Relaxed structures from a DFT study of the 180° domain wall on (11-20) in wurtzite Al0.958La0.042N

They can include metastable forms and reference structures, such as a clean host or a free molecule. Learned potentials proposed many of the starting structures, and made any amorphous part.

The alloy with the wall at one place (Al115La5N120), relaxed in r2SCAN+rVV10:
240
Lattice="10.0617 0 0.0082 0 10.8713 -0.0023 0.019 2.7119 23.6217" pbc="T T T"
Al 7.293 4.748 0.738
La 7.606 10.328 0.666
N 7.879 2.928 0.817
N 0.312 4.765 0.814
Al 2.204 4.783 0.837
N 5.334 4.767 0.782
N 7.974 8.146 0.793
Al 9.871 8.32 0.841
N 2.779 8.412 0.84
Al 2.259 10.201 0.849
N 5.188 10.223 0.792
N 2.753 3.022 0.91
Al 4.681 2.984 0.927
Al 9.825 2.984 0.881
Al 4.716 8.451 0.851
N 0.257 10.199 0.864
N 7.975 5.734 2.143
N 2.744 5.734 2.343
Al 4.623 5.708 2.282
Al 7.29 7.459 2.33
N 0.348 2.069 2.409
Al 2.211 2.061 2.413
N 5.373 2.074 2.437
Al 9.829 5.692 2.363
N 0.353 7.502 2.422
Al 2.228 7.525 2.402
N 5.36 7.474 2.368
N 2.821 11.132 2.405
Al 4.741 11.132 2.365
Al 7.31 2.056 2.461
Al 9.869 11.15 2.522
N 8.002 0.351 2.689
N 4.851 4.785 3.871
Al 4.795 8.394 3.949
N 5.375 10.204 3.943
N 8.017 2.755 4.033
N 2.751 2.92 3.995
Al 4.635 2.928 3.964
Al 9.871 2.942 4.019
N 0.308 4.801 3.984
Al 2.31 4.791 3.96
N 2.886 8.405 3.967
N 7.873 8.369 3.959
Al 9.805 8.405 3.982
N 0.383 10.199 4.023
Al 2.282 10.211 3.992
La 7.188 4.843 4.088
Al 7.297 10.207 4.05
N 5.389 2.031 5.469
Al 4.632 5.701 5.474
N 5.374 7.491 5.545
N 0.387 7.571 5.545
N 2.877 11.121 5.549
Al 4.782 11.124 5.5
N 0.367 2.037 5.586
Al 2.251 2.045 5.575
Al 7.321 1.984 5.567
N 2.752 5.721 5.603
Al 9.901 5.756 5.602
Al 2.265 7.554 5.553
Al 7.319 7.59 5.631
N 7.907 11.074 5.622
Al 9.816 11.113 5.582
N 8.089 5.932 5.873
N 5.564 4.651 6.72
Al 4.829 2.938 7.014
N 7.913 2.949 7.12
Al 9.808 2.941 7.132
N 2.897 3.003 7.111
N 0.281 4.742 7.129
Al 2.143 4.766 7.123
N 2.88 8.428 7.129
Al 4.799 8.516 7.093
N 7.917 8.513 7.141
Al 9.804 8.457 7.101
N 0.378 10.243 7.138
Al 2.283 10.242 7.126
N 5.378 10.31 7.088
Al 7.416 4.793 7.157
Al 7.287 10.264 7.175
N 0.377 2.074 8.69
Al 2.292 2.091 8.68
N 5.386 2.133 8.672
Al 7.307 2.091 8.699
N 2.496 5.708 8.697
La 4.822 5.674 8.677
Al 9.818 5.699 8.706
N 0.263 7.546 8.655
Al 2.159 7.547 8.67
Al 7.376 7.603 8.698
N 5.518 7.847 8.666
Al 9.825 11.146 8.696
N 2.885 11.156 8.683
Al 4.793 11.178 8.678
N 7.902 11.163 8.717
N 7.818 5.707 8.779
N 2.885 3.005 10.248
N 2.889 8.432 10.21
Al 9.81 8.448 10.239
Al 4.8 8.518 10.242
N 0.374 10.232 10.24
Al 2.273 10.237 10.239
Al 4.801 2.926 10.33
N 7.93 2.95 10.267
Al 9.812 2.951 10.267
N 0.273 4.762 10.283
Al 2.157 4.777 10.287
N 7.928 8.471 10.281
N 5.394 10.301 10.268
Al 7.302 10.259 10.274
Al 7.373 4.751 10.377
N 5.533 4.609 10.574
N 0.408 7.495 11.688
Al 2.316 7.486 11.746
N 5.366 7.496 11.742
N 0.377 2.036 11.771
Al 2.289 2.043 11.774
N 5.377 2 11.834
Al 7.301 2.038 11.794
N 2.878 5.702 11.77
Al 9.822 5.748 11.805
N 7.928 5.767 11.843
Al 7.303 7.513 11.767
N 2.85 11.134 11.788
Al 4.768 11.142 11.812
Al 9.84 11.148 11.787
N 7.925 11.156 11.797
Al 4.814 5.698 11.869
Al 0.436 8.408 13.318
Al 0.464 2.989 13.391
N 2.382 2.985 13.415
Al 5.47 3.009 13.426
N 7.391 3.014 13.406
N 9.937 4.723 13.383
Al 2.945 4.764 13.433
Al 8.016 4.769 13.435
N 2.374 8.409 13.425
Al 5.479 8.452 13.395
N 7.366 8.472 13.387
Al 2.933 10.197 13.441
N 4.851 10.199 13.439
Al 8.004 10.215 13.427
N 9.939 10.203 13.446
N 4.848 4.765 13.476
N 9.766 7.333 14.63
N 4.867 2.068 14.946
Al 8.003 2.095 14.925
N 9.909 2.137 14.936
Al 0.439 5.648 14.877
Al 5.502 5.673 14.947
Al 3.093 7.489 14.918
N 4.977 7.479 14.917
Al 7.927 7.475 14.873
Al 0.441 11.227 14.942
Al 5.496 11.156 14.925
N 7.379 11.175 14.916
Al 2.969 2.079 14.957
N 2.349 5.729 14.954
N 7.379 5.671 14.956
N 2.359 11.139 14.98
Al 0.445 3.014 16.517
N 2.356 2.999 16.517
Al 5.472 2.982 16.493
N 7.395 2.989 16.48
Al 2.958 4.808 16.514
N 4.865 4.788 16.468
Al 7.993 4.796 16.512
N 9.912 4.832 16.523
La 0.454 8.4 16.514
N 2.793 8.419 16.516
Al 5.474 8.413 16.519
N 7.473 8.42 16.514
Al 3.094 10.265 16.523
N 4.988 10.259 16.509
Al 7.927 10.309 16.515
N 9.78 10.561 16.525
Al 8.001 2.094 18.028
Al 5.474 5.641 18.023
N 4.859 12.916 18.015
Al 2.958 2.076 18.071
N 9.908 2.141 18.107
Al 0.452 5.658 18.136
N 2.35 5.744 18.061
N 7.374 5.664 18.083
Al 3.097 7.502 18.12
N 4.996 7.487 18.143
N 2.357 11.133 18.061
Al 0.433 11.229 18.091
Al 5.497 11.164 18.076
N 7.384 11.175 18.107
Al 7.91 7.485 18.157
N 9.762 7.344 18.414
N 4.733 4.633 19.39
N 7.377 3.013 19.534
Al 5.447 2.932 19.563
Al 2.886 4.757 19.614
Al 8.128 4.777 19.585
N 2.356 8.44 19.606
Al 2.962 10.247 19.64
N 9.911 10.25 19.645
N 4.873 10.308 19.629
Al 0.461 2.943 19.678
N 2.34 2.93 19.657
N 10.02 4.719 19.674
Al 0.462 8.427 19.716
Al 5.479 8.527 19.673
N 7.381 8.482 19.684
Al 7.991 10.274 19.652
N 7.885 5.786 21.133
Al 7.931 13.017 21.097
Al 0.422 5.711 21.235
N 2.402 5.705 21.243
Al 2.901 7.58 21.239
Al 8.151 7.59 21.178
N 4.737 7.844 21.226
Al 0.449 11.132 21.224
N 2.353 11.124 21.225
Al 5.467 11.159 21.238
Al 2.946 12.923 21.217
N 4.832 12.944 21.175
La 5.543 5.682 21.27
N 10.034 7.568 21.303
N 7.392 11.178 21.256
N 9.858 12.935 21.262
N 7.163 3.317 22.345
Al 8.14 4.846 22.69
N 7.378 8.372 22.697
Al 8.04 10.122 22.738
N 2.347 2.929 22.792
Al 0.481 2.955 22.782
Al 5.312 2.968 22.766
Al 0.496 8.444 22.823
N 2.385 8.443 22.832
Al 5.45 8.526 22.785
Al 2.955 10.217 22.787
N 9.971 10.201 22.758
N 4.884 10.294 22.815
N 10.032 4.748 22.85
Al 2.834 4.758 22.874
N 4.671 4.631 23.064

The alloy with the wall at one place (Al115La5N120), relaxed in r2SCAN+rVV10:
240
Lattice="10.0617 0 -0.0039 0 10.8713 -0.0021 -0.0095 2.7124 23.6181" pbc="T T T"
Al 9.817 8.415 0.715
N 2.854 3.014 0.813
Al 4.772 3.012 0.828
N 7.873 2.996 0.807
Al 9.793 2.999 0.782
N 0.323 4.734 0.772
Al 2.243 4.773 0.826
Al 7.294 4.77 0.839
N 7.879 8.418 0.829
N 2.876 8.475 0.784
Al 4.764 8.456 0.795
N 0.311 10.211 0.834
Al 2.245 10.223 0.822
N 5.393 10.203 0.843
Al 7.312 10.201 0.843
N 5.389 4.767 0.873
N 0.482 7.343 2.028
N 2.867 0.307 2.32
Al 4.748 0.29 2.324
Al 9.809 0.362 2.335
N 0.343 2.143 2.324
Al 2.245 2.1 2.342
N 5.378 2.074 2.349
Al 7.279 2.085 2.334
Al 4.743 5.678 2.348
N 7.901 5.737 2.349
Al 9.814 5.655 2.271
Al 2.32 7.48 2.277
N 5.268 7.482 2.315
Al 7.154 7.494 2.31
N 7.89 0.275 2.373
N 2.866 5.672 2.364
N 2.853 2.99 3.917
Al 4.771 2.99 3.895
N 7.895 3.009 3.874
Al 9.81 3.018 3.906
N 0.338 4.838 3.917
Al 2.253 4.798 3.928
N 5.382 4.795 3.872
Al 7.294 4.815 3.899
N 2.776 8.421 3.926
Al 4.774 8.418 3.915
N 7.451 8.428 3.902
La 9.792 8.406 3.916
Al 2.319 10.316 3.921
N 5.258 10.265 3.907
Al 7.154 10.269 3.909
N 0.468 10.567 3.917
N 5.373 2.051 5.423
Al 7.28 2.078 5.399
Al 4.769 5.646 5.428
N 7.908 5.759 5.437
N 7.894 11.145 5.438
Al 2.257 2.104 5.49
N 0.356 2.156 5.495
N 2.87 5.651 5.517
Al 9.81 5.662 5.537
N 5.255 7.49 5.539
Al 7.154 7.512 5.5
N 2.859 11.173 5.525
Al 4.743 11.166 5.47
Al 9.822 11.243 5.487
Al 2.338 7.478 5.572
N 0.49 7.346 5.807
N 5.511 4.64 6.796
N 7.899 2.945 6.92
Al 4.797 2.938 6.979
Al 7.368 4.767 6.967
N 7.906 8.47 6.969
N 0.326 10.251 7.042
N 5.382 10.311 7.015
Al 7.295 10.268 7.016
N 2.882 3.007 7.064
Al 9.782 2.954 7.064
N 0.244 4.738 7.093
Al 2.142 4.774 7.052
Al 9.808 8.43 7.117
N 2.866 8.452 7.116
Al 4.761 8.531 7.059
Al 2.244 10.254 7.064
Al 7.301 2.108 8.478
N 0.415 2.041 8.584
Al 2.293 2.076 8.617
N 5.376 2.094 8.63
N 2.478 5.708 8.646
Al 9.803 5.735 8.639
N 7.818 5.799 8.563
Al 2.132 7.55 8.644
Al 7.348 7.628 8.572
N 5.498 7.851 8.612
N 2.864 11.147 8.632
Al 9.8 11.142 8.637
Al 4.761 11.155 8.606
N 7.87 11.15 8.63
La 4.806 5.675 8.709
N 0.257 7.57 8.703
N 8.113 3.187 9.712
Al 9.913 3.01 10.087
N 7.904 8.436 10.147
Al 7.204 10.151 10.142
Al 4.754 2.906 10.25
N 2.846 3.021 10.198
N 0.232 4.834 10.242
Al 2.112 4.777 10.224
Al 7.466 4.838 10.156
N 2.825 8.414 10.176
Al 4.746 8.499 10.168
Al 9.795 8.487 10.223
N 0.344 10.247 10.186
Al 2.271 10.216 10.178
N 5.27 10.266 10.175
N 5.629 4.484 10.513
La 7.596 2.211 11.693
N 4.86 7.399 11.745
N 0.018 2.119 11.771
Al 2.942 7.441 11.807
Al 7.96 7.518 11.79
N 7.245 10.9 11.819
N 2.369 11.121 11.847
Al 0.441 11.177 11.837
N 4.852 1.997 11.927
Al 2.872 2.051 11.875
Al 0.347 5.733 11.903
N 2.291 5.691 11.872
N 7.5 5.697 11.921
N 9.89 7.533 11.869
Al 5.342 11.044 11.879
Al 5.562 5.636 11.958
N 7.218 8.496 13.148
N 2.423 8.413 13.338
Al 5.372 8.393 13.302
Al 7.934 10.208 13.349
Al 0.433 2.974 13.396
N 2.345 2.977 13.436
Al 2.926 4.785 13.401
N 4.801 4.787 13.441
Al 0.54 8.432 13.356
Al 2.919 10.226 13.407
N 4.792 10.191 13.438
N 9.865 10.213 13.378
Al 5.335 2.988 13.541
Al 7.962 4.769 13.54
N 9.878 4.783 13.462
N 7.208 3.083 13.741
N 4.888 7.51 14.922
Al 2.882 2.049 15.011
N 4.783 2.015 15.043
N 9.848 2.06 14.969
Al 5.365 5.646 15.023
Al 0.526 5.665 15.005
N 2.413 5.654 15.001
N 0.236 7.514 14.963
Al 2.897 7.507 14.965
Al 0.363 11.116 14.972
N 2.277 11.115 14.97
Al 5.417 11.099 14.992
N 7.345 11.069 15.003
Al 7.929 2.048 15.084
N 7.232 5.492 15.082
La 7.971 7.611 15.083
Al 0.381 2.974 16.548
N 9.849 4.789 16.539
N 9.822 10.202 16.546
Al 5.437 2.949 16.565
N 2.283 2.966 16.556
N 4.816 4.706 16.558
Al 7.926 4.718 16.614
Al 2.928 4.751 16.576
Al 0.546 8.449 16.555
Al 5.302 8.424 16.552
N 2.403 8.464 16.553
Al 2.919 10.271 16.555
N 4.81 10.27 16.586
N 7.348 2.921 16.661
Al 7.887 10.286 16.689
N 7.133 8.592 17.009
N 4.657 7.296 17.864
Al 2.905 2.094 18.129
N 4.812 2.15 18.135
N 9.857 2.091 18.126
N 2.279 5.641 18.127
Al 5.413 5.627 18.078
Al 0.399 5.662 18.118
Al 2.84 7.454 18.094
N 9.959 7.497 18.062
Al 0.406 11.164 18.091
N 2.287 11.171 18.085
Al 5.405 11.245 18.135
Al 7.951 2.097 18.214
N 7.355 5.728 18.155
Al 8.068 7.522 18.228
N 7.339 11.195 18.233
Al 0.404 2.989 19.694
N 2.317 2.982 19.701
Al 5.421 3.01 19.716
N 7.338 3.014 19.745
Al 2.918 4.789 19.699
N 4.839 4.821 19.713
Al 7.939 4.811 19.724
N 9.85 4.794 19.69
Al 0.369 8.421 19.706
N 2.369 8.418 19.701
La 5.487 8.42 19.669
Al 2.839 10.303 19.683
Al 8.083 10.282 19.736
N 9.97 10.284 19.666
N 4.689 10.562 19.697
N 7.829 8.435 19.814
Al 0.424 11.168 21.25
N 9.853 12.951 21.248
Al 5.421 5.65 21.347
Al 0.432 5.659 21.271
N 2.31 5.657 21.268
N 7.345 5.725 21.283
Al 2.856 7.474 21.333
N 9.983 7.463 21.304
N 2.301 11.175 21.282
Al 5.417 11.229 21.271
N 7.332 11.153 21.259
Al 2.924 12.964 21.274
N 4.827 13.009 21.302
Al 7.951 12.955 21.282
Al 8.097 7.481 21.366
N 4.699 7.34 21.556
N 9.825 10.208 22.7
Al 0.393 2.992 22.793
N 2.306 2.997 22.803
Al 5.456 2.988 22.837
N 7.375 2.982 22.822
Al 2.929 4.754 22.807
Al 7.942 4.756 22.796
N 9.856 4.75 22.781
N 7.35 8.417 22.815
Al 0.426 8.463 22.811
N 2.317 8.473 22.836
Al 2.93 10.224 22.775
N 4.862 10.207 22.768
Al 7.913 10.197 22.779
N 4.851 4.72 22.855
Al 5.407 8.406 22.877

The alloy with the wall at one place (Al115La5N120), relaxed in r2SCAN+rVV10:
240
Lattice="10.0617 0 0 0 10.8713 0 -0.0188 2.7077 23.6186" pbc="T T T"
Al 9.817 8.414 0.72
N 2.853 3.009 0.812
Al 4.772 3.008 0.823
N 7.872 2.994 0.811
Al 9.793 2.996 0.789
N 0.323 4.73 0.772
Al 2.242 4.769 0.826
Al 7.294 4.768 0.836
N 7.879 8.418 0.827
N 2.875 8.47 0.785
Al 4.764 8.454 0.791
N 0.31 10.21 0.835
Al 2.244 10.219 0.822
N 5.392 10.201 0.838
Al 7.311 10.201 0.843
N 5.389 4.764 0.863
N 0.48 7.341 2.029
N 2.861 0.301 2.322
Al 4.744 0.284 2.321
Al 9.804 0.357 2.343
N 0.338 2.139 2.33
Al 2.242 2.095 2.34
N 5.377 2.067 2.339
Al 7.277 2.083 2.341
Al 4.74 5.675 2.333
N 7.902 5.736 2.345
Al 9.815 5.651 2.275
Al 2.319 7.475 2.277
N 5.268 7.478 2.309
Al 7.154 7.492 2.307
N 7.886 0.273 2.377
N 2.863 5.667 2.365
N 5.381 4.788 3.844
N 2.848 2.982 3.915
Al 4.77 2.981 3.883
N 7.889 3.009 3.891
Al 9.803 3.015 3.917
N 0.34 4.834 3.919
Al 2.254 4.79 3.933
Al 7.292 4.815 3.893
N 2.775 8.412 3.93
Al 4.773 8.408 3.91
N 7.447 8.427 3.901
La 9.787 8.392 3.926
Al 2.31 10.306 3.923
N 5.251 10.253 3.901
Al 7.148 10.27 3.914
N 0.457 10.557 3.923
N 5.366 2.031 5.398
Al 7.274 2.082 5.422
Al 4.771 5.629 5.399
N 7.921 5.76 5.427
N 7.88 11.148 5.447
N 0.335 2.149 5.506
Al 2.234 2.091 5.479
N 2.874 5.641 5.527
Al 9.825 5.659 5.544
N 5.254 7.475 5.537
Al 7.155 7.513 5.498
N 2.843 11.159 5.527
Al 4.729 11.156 5.46
Al 9.803 11.237 5.495
Al 2.341 7.465 5.575
N 0.496 7.345 5.817
N 5.531 4.575 6.714
Al 4.742 2.914 6.935
Al 7.38 4.748 6.94
N 7.906 2.94 6.979
N 2.84 2.993 7.044
Al 4.746 8.533 7.049
N 7.924 8.493 6.954
N 5.369 10.302 7.001
Al 7.276 10.28 7.032
Al 9.785 2.952 7.091
N 0.27 4.733 7.094
Al 2.168 4.769 7.091
N 2.857 8.437 7.13
Al 9.812 8.433 7.13
Al 2.223 10.236 7.073
N 0.314 10.256 7.057
N 5.219 2.044 8.541
Al 7.143 2.111 8.471
N 7.841 5.8 8.514
Al 7.399 7.636 8.534
Al 2.298 2.04 8.59
N 0.351 2.07 8.632
La 4.981 5.709 8.609
Al 9.85 5.731 8.621
Al 2.142 7.508 8.642
N 5.519 7.885 8.561
N 2.808 11.116 8.621
Al 4.727 11.127 8.583
N 7.844 11.202 8.623
Al 9.792 11.186 8.622
N 2.527 5.682 8.707
N 0.218 7.557 8.706
N 7.087 3.303 9.873
N 2.429 2.962 10.241
Al 5.253 2.978 10.241
Al 7.918 4.892 10.178
N 7.483 8.402 10.228
Al 0.55 3.016 10.259
N 9.836 4.754 10.292
N 2.292 8.427 10.29
Al 0.366 8.462 10.335
Al 5.545 8.526 10.277
Al 2.935 10.18 10.271
N 4.837 10.239 10.264
Al 7.967 10.179 10.252
N 9.887 10.267 10.292
Al 2.815 4.782 10.365
N 4.651 4.668 10.602
La 7.952 2.187 11.674
N 4.839 7.485 11.733
N 0.21 2.084 11.844
Al 2.914 2.057 11.844
N 7.357 5.666 11.846
Al 2.934 7.493 11.787
Al 7.96 7.503 11.779
N 7.246 10.921 11.781
Al 0.525 11.117 11.833
N 2.405 11.091 11.833
Al 5.386 11.084 11.839
N 4.888 2.033 11.857
Al 0.358 5.691 11.867
N 2.247 5.711 11.897
Al 5.423 5.67 11.924
N 9.862 7.504 11.875
N 7.227 8.492 13.153
Al 5.37 8.424 13.318
Al 7.929 10.208 13.345
N 2.41 2.984 13.449
Al 2.947 4.795 13.423
N 9.855 4.767 13.445
Al 0.535 8.416 13.38
N 2.426 8.42 13.362
Al 2.95 10.229 13.421
N 4.825 10.231 13.433
N 9.875 10.207 13.387
Al 0.514 2.98 13.455
Al 5.369 2.981 13.479
N 4.82 4.798 13.469
Al 7.918 4.751 13.495
N 7.235 3.027 13.657
N 4.899 7.518 14.929
N 4.821 2.029 15.022
Al 2.926 2.054 15.015
N 9.865 2.059 14.98
Al 5.375 5.646 15.029
Al 0.517 5.66 14.995
N 2.406 5.659 15.01
N 0.221 7.505 14.973
Al 2.907 7.507 14.974
Al 0.379 11.114 14.973
N 2.295 11.125 14.972
Al 5.437 11.113 14.989
N 7.365 11.069 15
Al 7.939 2.049 15.063
N 7.24 5.462 15.058
La 7.959 7.596 15.091
N 9.858 4.785 16.541
N 7.359 2.919 16.642
Al 0.396 2.971 16.556
N 2.298 2.966 16.557
Al 5.448 2.956 16.553
N 4.823 4.712 16.565
Al 7.939 4.712 16.603
Al 2.935 4.754 16.58
Al 0.549 8.447 16.559
Al 5.308 8.434 16.558
N 2.407 8.467 16.556
N 9.834 10.203 16.552
Al 2.928 10.274 16.555
N 4.82 10.279 16.583
Al 7.901 10.287 16.686
N 7.141 8.597 17.01
N 4.664 7.303 17.868
Al 2.916 2.095 18.13
N 9.865 2.091 18.131
N 4.823 2.154 18.126
N 2.285 5.643 18.13
Al 5.419 5.631 18.079
Al 0.405 5.662 18.116
N 7.363 5.728 18.144
Al 2.845 7.456 18.097
N 9.964 7.497 18.07
Al 0.414 11.164 18.092
N 2.295 11.174 18.087
Al 5.415 11.25 18.132
Al 7.958 2.099 18.204
Al 8.074 7.524 18.229
N 7.348 11.198 18.229
Al 0.41 2.989 19.695
N 2.323 2.982 19.701
Al 5.426 3.011 19.711
N 7.343 3.015 19.737
Al 2.923 4.79 19.699
N 4.845 4.822 19.712
Al 7.944 4.812 19.719
N 9.854 4.794 19.693
Al 0.374 8.421 19.707
N 2.373 8.419 19.704
La 5.492 8.426 19.673
Al 2.844 10.305 19.683
Al 8.088 10.283 19.734
N 9.976 10.285 19.67
N 4.694 10.567 19.693
N 7.834 8.436 19.814
Al 5.424 5.649 21.345
Al 0.434 5.659 21.271
N 2.312 5.656 21.268
N 7.348 5.725 21.281
Al 2.858 7.473 21.333
N 9.986 7.463 21.309
Al 0.428 11.168 21.25
N 2.304 11.175 21.282
Al 5.42 11.231 21.269
N 7.335 11.154 21.256
Al 2.928 12.964 21.274
N 4.831 13.01 21.297
Al 7.954 12.956 21.278
N 9.856 12.951 21.252
Al 8.101 7.481 21.365
N 4.701 7.339 21.552
N 9.827 10.207 22.705
Al 0.393 2.991 22.794
N 2.307 2.994 22.804
Al 5.457 2.988 22.834
N 7.377 2.981 22.82
N 9.858 4.75 22.786
Al 2.93 4.752 22.805
Al 7.943 4.755 22.797
N 7.352 8.417 22.812
Al 0.428 8.461 22.812
N 2.318 8.47 22.837
Al 2.93 10.222 22.774
N 4.863 10.207 22.764
Al 7.915 10.197 22.776
N 4.851 4.719 22.851
Al 5.409 8.406 22.872

The alloy with the wall at one place (Al115La5N120), relaxed in r2SCAN+rVV10:
240
Lattice="10.0617 0 0 0 10.8713 0 -0.0188 2.7077 23.6186" pbc="T T T"
Al 9.822 8.416 0.723
N 2.86 3.015 0.817
Al 4.778 3.013 0.833
N 7.877 2.996 0.81
Al 9.798 2.999 0.789
N 0.328 4.735 0.777
Al 2.248 4.774 0.829
Al 7.301 4.771 0.841
N 7.884 8.419 0.831
N 2.882 8.476 0.789
Al 4.77 8.458 0.799
N 0.317 10.212 0.837
Al 2.251 10.224 0.826
N 5.4 10.205 0.849
Al 7.318 10.203 0.845
N 5.396 4.769 0.878
N 0.487 7.345 2.034
N 2.873 0.309 2.324
Al 4.755 0.293 2.331
Al 9.815 0.363 2.342
N 0.348 2.144 2.328
Al 2.251 2.102 2.345
Al 7.285 2.087 2.34
Al 9.819 5.656 2.279
Al 2.326 7.482 2.281
N 5.274 7.485 2.321
Al 7.16 7.496 2.313
N 7.895 0.277 2.377
N 5.384 2.077 2.357
N 2.871 5.674 2.367
Al 4.749 5.68 2.351
N 7.907 5.739 2.352
N 2.859 2.992 3.92
Al 4.777 2.994 3.904
N 7.899 3.011 3.884
Al 9.814 3.019 3.913
N 0.342 4.838 3.922
Al 2.258 4.8 3.93
N 5.388 4.799 3.876
Al 7.3 4.818 3.903
N 2.784 8.423 3.93
Al 4.781 8.422 3.921
N 7.456 8.431 3.906
La 9.798 8.406 3.928
Al 2.326 10.317 3.926
N 5.265 10.271 3.919
Al 7.161 10.273 3.914
N 0.474 10.567 3.919
N 5.379 2.062 5.439
Al 7.285 2.082 5.411
Al 4.773 5.649 5.43
N 7.912 5.761 5.442
N 7.901 11.149 5.444
Al 2.263 2.107 5.49
N 0.359 2.156 5.497
N 2.875 5.652 5.518
Al 9.814 5.66 5.547
Al 7.16 7.515 5.503
N 2.867 11.177 5.528
Al 4.75 11.178 5.482
Al 9.83 11.242 5.492
Al 2.346 7.478 5.574
N 5.261 7.497 5.551
N 0.5 7.343 5.811
N 5.508 4.647 6.804
N 7.901 2.951 6.939
Al 4.798 2.945 7.002
Al 7.365 4.771 6.973
N 7.918 8.472 6.969
N 0.342 10.246 7.038
N 5.391 10.336 7.034
Al 7.302 10.273 7.023
Al 9.786 2.95 7.07
N 2.881 3.005 7.064
N 0.243 4.733 7.099
Al 2.144 4.775 7.055
Al 9.818 8.425 7.127
N 2.875 8.457 7.115
Al 4.77 8.556 7.065
Al 2.263 10.259 7.07
Al 7.312 2.122 8.493
N 0.396 2.031 8.589
Al 2.277 2.07 8.604
N 2.481 5.718 8.633
N 7.801 5.779 8.574
Al 2.135 7.557 8.633
Al 7.359 7.624 8.564
N 5.513 7.912 8.624
N 2.893 11.143 8.646
Al 9.809 11.126 8.63
Al 4.805 11.175 8.65
N 7.877 11.15 8.629
N 5.377 2.129 8.678
La 4.809 5.729 8.69
Al 9.804 5.721 8.654
N 0.251 7.559 8.706
N 8.106 3.182 9.785
Al 9.905 3.002 10.121
N 2.764 3.021 10.18
Al 2.124 4.814 10.24
Al 7.406 4.835 10.197
N 2.868 8.413 10.179
N 7.907 8.379 10.172
Al 4.768 8.53 10.208
Al 7.304 10.147 10.187
N 0.374 10.197 10.161
Al 2.245 10.211 10.181
Al 4.65 2.951 10.3
N 0.269 4.833 10.273
Al 9.787 8.424 10.275
N 5.379 10.333 10.291
N 5.573 4.545 10.56
La 7.294 2.063 11.586
N 0.27 2.068 11.749
N 5.281 7.436 11.665
Al 2.323 7.466 11.73
Al 7.211 7.488 11.665
N 8.085 10.863 11.686
Al 2.309 2.066 11.793
N 2.851 5.665 11.752
N 7.882 5.723 11.828
Al 9.789 5.738 11.832
N 0.38 7.499 11.791
N 2.69 11.086 11.78
Al 4.605 11.144 11.817
Al 9.942 11.074 11.757
N 4.885 2.074 11.932
Al 4.794 5.632 11.863
N 7.203 8.568 13.146
Al 5.338 8.454 13.316
Al 0.383 2.973 13.437
Al 2.897 4.743 13.441
Al 0.582 8.419 13.426
N 2.479 8.393 13.379
N 4.775 10.234 13.444
Al 8.016 10.186 13.372
N 2.285 2.973 13.46
Al 5.32 2.992 13.535
Al 7.922 4.722 13.5
N 4.778 4.763 13.504
N 9.867 4.77 13.475
Al 2.872 10.207 13.463
N 9.96 10.161 13.467
N 7.242 3.016 13.647
N 4.91 7.509 14.922
N 4.791 2.024 15.046
N 9.837 2.045 14.989
Al 2.889 2.054 15.007
Al 5.369 5.636 15.024
Al 0.511 5.654 15.002
N 2.394 5.655 15.004
N 0.2 7.492 14.98
Al 2.939 7.489 14.979
La 7.938 7.577 15.03
Al 0.389 11.115 15.006
N 2.289 11.128 15
Al 5.426 11.11 14.977
N 7.357 11.066 14.981
Al 7.927 2.038 15.057
N 7.225 5.443 15.051
N 9.849 4.779 16.547
N 2.402 8.458 16.55
N 7.347 2.91 16.641
Al 0.383 2.967 16.556
N 2.286 2.963 16.561
Al 5.435 2.951 16.568
Al 2.926 4.748 16.581
N 4.814 4.709 16.567
Al 7.93 4.705 16.601
Al 0.538 8.44 16.56
Al 5.323 8.427 16.554
N 9.833 10.2 16.57
Al 2.933 10.266 16.568
N 4.825 10.27 16.583
Al 7.901 10.277 16.677
N 7.159 8.579 16.98
N 4.665 7.302 17.862
Al 2.91 2.092 18.133
N 4.817 2.148 18.138
N 9.861 2.086 18.136
N 2.284 5.641 18.131
Al 5.417 5.628 18.079
Al 0.402 5.657 18.119
N 7.359 5.722 18.143
Al 2.844 7.454 18.095
N 9.968 7.491 18.076
Al 0.413 11.159 18.102
N 2.295 11.168 18.095
Al 5.414 11.243 18.134
Al 7.953 2.092 18.202
Al 8.076 7.518 18.216
N 7.345 11.187 18.224
Al 0.408 2.987 19.697
N 2.321 2.981 19.704
Al 5.426 3.009 19.717
N 7.343 3.01 19.738
Al 2.922 4.788 19.702
N 4.845 4.822 19.717
Al 7.943 4.808 19.719
N 9.854 4.792 19.697
Al 0.376 8.418 19.709
N 2.377 8.416 19.706
La 5.491 8.416 19.675
Al 2.847 10.302 19.69
Al 8.088 10.278 19.733
N 9.976 10.28 19.679
N 4.698 10.56 19.698
N 7.832 8.43 19.806
Al 0.436 5.658 21.273
N 2.315 5.657 21.272
N 7.35 5.723 21.281
Al 2.861 7.473 21.337
N 9.987 7.463 21.312
Al 0.43 11.167 21.255
N 2.307 11.175 21.287
Al 5.424 11.229 21.273
N 7.338 11.151 21.257
N 9.858 12.949 21.256
Al 2.929 12.964 21.277
N 4.833 13.009 21.305
Al 7.956 12.954 21.279
Al 5.426 5.649 21.35
Al 8.101 7.48 21.362
N 4.703 7.339 21.562
N 9.831 10.207 22.71
Al 0.398 2.992 22.796
N 2.312 2.997 22.807
Al 5.461 2.988 22.84
N 7.38 2.981 22.822
Al 2.935 4.755 22.81
Al 7.947 4.756 22.797
N 9.861 4.75 22.788
N 7.355 8.416 22.814
Al 0.431 8.462 22.814
N 2.321 8.473 22.839
Al 2.936 10.224 22.78
N 4.868 10.208 22.772
Al 7.919 10.197 22.779
N 4.857 4.721 22.86
Al 5.412 8.407 22.881
